Relaxed structures from a DFT study of the gas-phase oxidative addition Rh(acac) + SiH2Cl2 → Rh(SiH2Cl)(acac)Cl; acac: acetylacetonate

They can include metastable forms and fragments. Learned potentials proposed many of the starting structures.

A free molecule (5 C, 2 Cl, 9 H, 2 O, 1 Rh and 1 Si atoms, singlet), relaxed in ωB97X-D3(BJ):
20
pbc="F F F"
Rh 0.356 -1.883 -0.463
C -1.362 0.71 2.493
H -1.667 1.764 2.47
H -0.579 0.569 3.254
H -2.219 0.086 2.788
C -0.842 0.231 1.161
O -0.467 -0.984 1.141
C -0.817 1.112 0.063
H -1.172 2.128 0.23
C -0.425 0.778 -1.241
C -0.532 1.804 -2.341
H -1.202 1.417 -3.125
H 0.458 1.943 -2.8
H -0.911 2.768 -1.977
O 0.025 -0.35 -1.64
Cl 1.237 -3.021 -2.24
Si 2.41 -1.986 0.267
H 3.601 -2.43 -0.472
H 2.783 -1.052 1.357
Cl 1.324 -3.603 1.076

An intermediate (5 C, 2 Cl, 9 H, 2 O, 1 Rh and 1 Si atoms, triplet), relaxed in ωB97X-D3(BJ):
20
pbc="F F F"
Rh -0.462 -0.051 1.965
C -1.974 -2.158 -1.535
H -2.991 -1.738 -1.494
H -1.647 -2.225 -2.581
H -2.022 -3.169 -1.101
C -1.057 -1.305 -0.688
O -1.406 -1.21 0.534
C 0.064 -0.71 -1.291
H 0.195 -0.897 -2.357
C 1.057 0.082 -0.669
C 2.203 0.594 -1.515
H 3.15 0.231 -1.089
H 2.131 0.282 -2.565
H 2.22 1.694 -1.46
O 1.106 0.419 0.551
Cl -1.478 2.479 1.573
Si 0.005 1.963 2.948
H 1.261 2.633 2.591
H 0.255 0.388 3.428
Cl -0.608 2.698 4.753

An intermediate (5 C, 2 Cl, 9 H, 2 O, 1 Rh and 1 Si atoms, triplet), relaxed in ωB97X-D3(BJ):
20
pbc="F F F"
Rh 0.393 -1.925 0.222
C -0.42 1.664 -2.201
H 0.597 1.776 -2.608
H -1.039 1.211 -2.99
H -0.822 2.652 -1.944
C -0.373 0.721 -1.016
O 0.1 -0.427 -1.274
C -0.856 1.184 0.228
H -1.225 2.21 0.247
C -0.973 0.462 1.432
C -1.606 1.143 2.626
H -2.485 0.561 2.941
H -1.908 2.177 2.417
H -0.891 1.131 3.463
O -0.605 -0.738 1.641
Cl 0.897 -3.777 -1.577
Si 2.384 -2.595 -0.673
H 3.029 -1.766 -1.7
H 2.025 -1.763 0.718
Cl 3.778 -3.899 0.051
